Relaxed surfaces of MoNbPt6 (P4/mmm)

Miller indices refer to the conventional cell with roughly a = 3.9 Å, c = 8.0 Å. A slab's termination, or an adsorbate's site, needn't be the most stable one. Unless it was free, the lattice is the bulk crystal's, which may come from another functional.

A (112) slab (4 Mo, 4 Nb and 24 Pt atoms), relaxed in RPBE:
32
Lattice="5.6037 0 0 0 9.8675 0 0 0 21.7085" pbc="T T F"
Pt 0 3.361 7.312
Pt 1.381 0.945 7.362
Pt 4.223 0.945 7.362
Pt 1.375 5.906 7.41
Pt 4.229 5.906 7.41
Pt 0 8.296 7.396
Nb 2.802 3.406 7.546
Mo 2.802 8.356 7.589
Nb 0 1.811 9.539
Mo 0 6.738 9.591
Pt 2.802 1.775 9.666
Pt 1.404 4.262 9.735
Pt 4.2 4.262 9.735
Pt 2.802 6.711 9.673
Pt 1.404 9.191 9.747
Pt 4.199 9.191 9.747
Pt 0 0.137 12.042
Pt 1.397 2.588 11.961
Pt 4.206 2.588 11.961
Pt 0 5.068 12.035
Pt 1.398 7.517 11.973
Pt 4.206 7.517 11.973
Mo 2.802 5.042 12.117
Nb 2.802 0.101 12.17
Mo 0 3.424 14.119
Nb 0 8.373 14.162
Pt 1.421 0.966 14.346
Pt 4.183 0.966 14.346
Pt 2.802 3.483 14.312
Pt 1.427 5.873 14.298
Pt 4.177 5.873 14.298
Pt 2.802 8.419 14.396

A (112) slab with H added as an adsorbate (1 H, 8 Mo, 8 Nb and 48 Pt atoms), relaxed in RPBE with the first 32 atoms held:
65
Lattice="-11.2073 0 0 -5.6037 -9.8675 0 0 0 21.7085" pbc="T T F"
Pt -15.43 -8.922 6.113
Pt -12.588 -8.922 6.113
Pt -9.826 -8.922 6.113
Pt -6.985 -8.922 6.113
Pt -11.207 -6.507 6.062
Pt -5.604 -6.507 6.062
Pt -11.207 -1.571 6.147
Pt -5.604 -1.571 6.147
Pt -12.582 -3.961 6.16
Pt -9.833 -3.961 6.16
Pt -6.978 -3.961 6.16
Pt -4.229 -3.961 6.16
Nb -14.009 -6.461 6.296
Nb -8.405 -6.461 6.296
Mo -8.405 -1.512 6.34
Mo -2.802 -1.512 6.34
Nb -11.207 -8.056 8.289
Nb -5.604 -8.056 8.289
Mo -11.207 -3.13 8.342
Mo -5.604 -3.13 8.342
Pt -14.009 -8.092 8.416
Pt -8.405 -8.092 8.416
Pt -8.405 -3.156 8.423
Pt -2.802 -3.156 8.423
Pt -12.611 -5.605 8.485
Pt -9.803 -5.605 8.485
Pt -7.008 -5.605 8.485
Pt -4.2 -5.605 8.485
Pt -9.803 -0.676 8.498
Pt -7.008 -0.676 8.498
Pt -4.199 -0.676 8.498
Pt -1.404 -0.676 8.498
Pt -12.602 -7.277 10.719
Pt -9.811 -7.279 10.706
Pt -6.997 -7.279 10.709
Pt -4.192 -7.265 10.726
Pt -9.816 -2.351 10.724
Pt -7.003 -2.351 10.725
Pt -1.402 -2.358 10.732
Pt -4.208 -2.347 10.716
Pt -11.208 -9.727 10.79
Pt -5.601 -9.726 10.789
Pt -11.217 -4.803 10.787
Pt -5.609 -4.8 10.783
Nb -14.008 -9.767 10.921
Nb -8.403 -9.764 10.913
Mo -8.412 -4.823 10.863
Mo -2.812 -4.823 10.856
Mo -11.164 -6.457 12.871
Mo -5.618 -6.432 12.871
Nb -11.208 -1.486 12.919
Nb -5.605 -1.491 12.911
Pt -9.778 -4 13.049
Pt -4.204 -3.964 13.031
Pt -15.393 -8.907 13.096
Pt -12.623 -8.913 13.102
Pt -9.788 -8.888 13.092
Pt -7.022 -8.895 13.091
Pt -14.039 -6.415 13.088
Pt -8.409 -6.39 13.066
Pt -7.037 -4.001 13.051
Pt -12.621 -3.949 13.067
Pt -8.408 -1.448 13.145
Pt -2.809 -1.432 13.141
H -12.92 -5.412 14.069

A (112) slab with H added as an adsorbate (1 H, 8 Mo, 8 Nb and 48 Pt atoms), relaxed in RPBE with the first 32 atoms held:
65
Lattice="-11.2073 0 0 -5.6037 -9.8675 0 0 0 21.7085" pbc="T T F"
Pt -15.43 -8.922 6.113
Pt -12.588 -8.922 6.113
Pt -9.826 -8.922 6.113
Pt -6.985 -8.922 6.113
Pt -11.207 -6.507 6.062
Pt -5.604 -6.507 6.062
Pt -11.207 -1.571 6.147
Pt -5.604 -1.571 6.147
Pt -12.582 -3.961 6.16
Pt -9.833 -3.961 6.16
Pt -6.978 -3.961 6.16
Pt -4.229 -3.961 6.16
Nb -14.009 -6.461 6.296
Nb -8.405 -6.461 6.296
Mo -8.405 -1.512 6.34
Mo -2.802 -1.512 6.34
Nb -11.207 -8.056 8.289
Nb -5.604 -8.056 8.289
Mo -11.207 -3.13 8.342
Mo -5.604 -3.13 8.342
Pt -14.009 -8.092 8.416
Pt -8.405 -8.092 8.416
Pt -8.405 -3.156 8.423
Pt -2.802 -3.156 8.423
Pt -12.611 -5.605 8.485
Pt -9.803 -5.605 8.485
Pt -7.008 -5.605 8.485
Pt -4.2 -5.605 8.485
Pt -9.803 -0.676 8.498
Pt -7.008 -0.676 8.498
Pt -4.199 -0.676 8.498
Pt -1.404 -0.676 8.498
Pt -12.605 -7.287 10.705
Pt -9.816 -7.266 10.716
Pt -7.004 -7.286 10.705
Pt -4.211 -7.281 10.709
Pt -9.819 -2.356 10.723
Pt -7 -2.353 10.722
Pt -4.208 -2.355 10.72
Pt -1.41 -2.375 10.742
Pt -11.206 -9.73 10.79
Pt -5.61 -9.739 10.792
Pt -11.241 -4.802 10.811
Pt -5.612 -4.799 10.788
Nb -14.013 -9.768 10.917
Nb -8.408 -9.764 10.91
Mo -8.406 -4.825 10.869
Mo -2.813 -4.832 10.859
Mo -11.194 -6.441 12.876
Mo -5.603 -6.445 12.865
Nb -11.201 -1.496 12.926
Nb -5.599 -1.494 12.909
Pt -13.982 -6.391 13.034
Pt -9.747 -4.007 13.042
Pt -4.174 -4.008 13.033
Pt -15.388 -8.892 13.094
Pt -12.624 -8.906 13.094
Pt -9.784 -8.875 13.089
Pt -7.019 -8.909 13.095
Pt -8.374 -6.391 13.068
Pt -7.018 -3.981 13.055
Pt -8.408 -1.441 13.143
Pt -2.827 -1.428 13.131
Pt -12.539 -3.924 13.154
H -12.702 -3.99 14.722

A (112) slab with S added as an adsorbate (8 Mo, 8 Nb, 48 Pt and 1 S atoms), relaxed in RPBE with the first 32 atoms held:
65
Lattice="-11.2073 0 0 -5.6037 -9.8675 0 0 0 21.7085" pbc="T T F"
Pt -15.43 -8.922 6.113
Pt -12.588 -8.922 6.113
Pt -9.826 -8.922 6.113
Pt -6.985 -8.922 6.113
Pt -11.207 -6.507 6.062
Pt -5.604 -6.507 6.062
Pt -11.207 -1.571 6.147
Pt -5.604 -1.571 6.147
Pt -12.582 -3.961 6.16
Pt -9.833 -3.961 6.16
Pt -6.978 -3.961 6.16
Pt -4.229 -3.961 6.16
Nb -14.009 -6.461 6.296
Nb -8.405 -6.461 6.296
Mo -8.405 -1.512 6.34
Mo -2.802 -1.512 6.34
Nb -11.207 -8.056 8.289
Nb -5.604 -8.056 8.289
Mo -11.207 -3.13 8.342
Mo -5.604 -3.13 8.342
Pt -14.009 -8.092 8.416
Pt -8.405 -8.092 8.416
Pt -8.405 -3.156 8.423
Pt -2.802 -3.156 8.423
Pt -12.611 -5.605 8.485
Pt -9.803 -5.605 8.485
Pt -7.008 -5.605 8.485
Pt -4.2 -5.605 8.485
Pt -9.803 -0.676 8.498
Pt -7.008 -0.676 8.498
Pt -4.199 -0.676 8.498
Pt -1.404 -0.676 8.498
Pt -12.611 -7.294 10.67
Pt -9.814 -7.264 10.741
Pt -7.022 -7.261 10.745
Pt -4.207 -7.267 10.708
Pt -9.791 -2.37 10.748
Pt -4.195 -2.353 10.727
Pt -1.374 -2.351 10.717
Pt -6.991 -2.338 10.708
Pt -11.196 -9.714 10.785
Pt -5.59 -9.717 10.782
Pt -11.205 -4.829 10.808
Mo -8.377 -4.808 10.817
Pt -5.595 -4.796 10.78
Nb -14 -9.753 10.907
Nb -8.395 -9.769 10.919
Mo -2.777 -4.828 10.866
Mo -11.2 -6.45 12.945
Mo -5.578 -6.415 12.87
Nb -11.186 -1.46 12.92
Nb -5.58 -1.487 12.902
Pt -12.652 -3.948 13.033
Pt -6.985 -3.926 13.016
Pt -15.368 -8.864 13.083
Pt -12.602 -8.856 13.076
Pt -9.77 -8.943 13.096
Pt -6.989 -8.926 13.098
Pt -13.957 -6.377 13.066
Pt -8.305 -6.399 13.121
Pt -4.174 -4.015 13.058
Pt -9.799 -3.872 13.099
Pt -8.371 -1.395 13.144
Pt -2.788 -1.451 13.152
S -9.898 -5.61 14.698

A (112) slab with S added as an adsorbate (8 Mo, 8 Nb, 48 Pt and 1 S atoms), relaxed in RPBE with the first 32 atoms held:
65
Lattice="-11.2073 0 0 -5.6037 -9.8675 0 0 0 21.7085" pbc="T T F"
Pt -15.43 -8.922 6.113
Pt -12.588 -8.922 6.113
Pt -9.826 -8.922 6.113
Pt -6.985 -8.922 6.113
Pt -11.207 -6.507 6.062
Pt -5.604 -6.507 6.062
Pt -11.207 -1.571 6.147
Pt -5.604 -1.571 6.147
Pt -12.582 -3.961 6.16
Pt -9.833 -3.961 6.16
Pt -6.978 -3.961 6.16
Pt -4.229 -3.961 6.16
Nb -14.009 -6.461 6.296
Nb -8.405 -6.461 6.296
Mo -8.405 -1.512 6.34
Mo -2.802 -1.512 6.34
Nb -11.207 -8.056 8.289
Nb -5.604 -8.056 8.289
Mo -11.207 -3.13 8.342
Mo -5.604 -3.13 8.342
Pt -14.009 -8.092 8.416
Pt -8.405 -8.092 8.416
Pt -8.405 -3.156 8.423
Pt -2.802 -3.156 8.423
Pt -12.611 -5.605 8.485
Pt -9.803 -5.605 8.485
Pt -7.008 -5.605 8.485
Pt -4.2 -5.605 8.485
Pt -9.803 -0.676 8.498
Pt -7.008 -0.676 8.498
Pt -4.199 -0.676 8.498
Pt -1.404 -0.676 8.498
Pt -12.621 -7.269 10.721
Pt -9.804 -7.263 10.718
Pt -6.981 -7.284 10.718
Pt -4.211 -7.271 10.746
Pt -9.808 -2.354 10.719
Pt -6.993 -2.339 10.717
Pt -4.2 -2.332 10.713
Pt -1.396 -2.337 10.718
Pt -11.203 -9.702 10.776
Pt -5.581 -9.726 10.795
Pt -11.209 -4.791 10.775
Pt -5.586 -4.778 10.758
Nb -14.006 -9.752 10.924
Nb -8.403 -9.752 10.911
Mo -8.39 -4.827 10.855
Mo -2.806 -4.825 10.851
Mo -11.232 -6.421 12.863
Nb -11.205 -1.498 12.913
Nb -5.603 -1.471 12.906
Mo -5.662 -6.349 12.977
Pt -9.785 -4.002 13.039
Pt -7.031 -3.994 13.04
Pt -12.631 -3.935 13.037
Pt -4.179 -3.935 13.014
Pt -12.608 -8.95 13.103
Pt -9.803 -8.863 13.089
Pt -7.064 -8.913 13.062
Pt -8.387 -6.366 13.075
Pt -8.397 -1.476 13.123
Pt -15.462 -8.993 13.163
Pt -13.878 -6.369 13.154
Pt -2.826 -1.434 13.152
S -4.348 -7.145 14.689

A (112) slab with S added as an adsorbate (8 Mo, 8 Nb, 48 Pt and 1 S atoms), relaxed in RPBE with the first 32 atoms held:
65
Lattice="-11.2073 0 0 -5.6037 -9.8675 0 0 0 21.7085" pbc="T T F"
Pt -15.43 -8.922 6.113
Pt -12.588 -8.922 6.113
Pt -9.826 -8.922 6.113
Pt -6.985 -8.922 6.113
Pt -11.207 -6.507 6.062
Pt -5.604 -6.507 6.062
Pt -11.207 -1.571 6.147
Pt -5.604 -1.571 6.147
Pt -12.582 -3.961 6.16
Pt -9.833 -3.961 6.16
Pt -6.978 -3.961 6.16
Pt -4.229 -3.961 6.16
Nb -14.009 -6.461 6.296
Nb -8.405 -6.461 6.296
Mo -8.405 -1.512 6.34
Mo -2.802 -1.512 6.34
Nb -11.207 -8.056 8.289
Nb -5.604 -8.056 8.289
Mo -11.207 -3.13 8.342
Mo -5.604 -3.13 8.342
Pt -14.009 -8.092 8.416
Pt -8.405 -8.092 8.416
Pt -8.405 -3.156 8.423
Pt -2.802 -3.156 8.423
Pt -12.611 -5.605 8.485
Pt -9.803 -5.605 8.485
Pt -7.008 -5.605 8.485
Pt -4.2 -5.605 8.485
Pt -9.803 -0.676 8.498
Pt -7.008 -0.676 8.498
Pt -4.199 -0.676 8.498
Pt -1.404 -0.676 8.498
Pt -12.615 -7.279 10.714
Pt -9.817 -7.269 10.694
Pt -7.016 -7.302 10.746
Pt -4.222 -7.282 10.706
Pt -9.803 -2.372 10.681
Pt -6.992 -2.343 10.718
Pt -1.386 -2.342 10.747
Pt -5.61 -9.756 10.807
Pt -11.214 -9.724 10.782
Pt -11.213 -4.785 10.781
Pt -5.618 -4.795 10.778
Pt -4.181 -2.334 10.763
Nb -14.028 -9.768 10.91
Nb -8.43 -9.758 10.881
Mo -8.414 -4.813 10.86
Mo -2.807 -4.833 10.866
Mo -11.226 -6.43 12.857
Mo -5.616 -6.399 12.879
Nb -5.629 -1.479 12.914
Pt -12.653 -4.036 13.047
Pt -9.804 -3.954 13.04
Pt -7.047 -3.967 13.042
Nb -11.186 -1.489 13.003
Pt -15.375 -8.874 13.069
Pt -12.628 -8.916 13.099
Pt -9.832 -8.837 13.059
Pt -7.013 -8.782 13.132
Pt -14.022 -6.387 13.074
Pt -8.442 -6.339 13.063
Pt -4.21 -4.025 13.054
Pt -8.441 -1.445 13.141
Pt -2.899 -1.48 13.166
S -1.374 -0.614 14.782
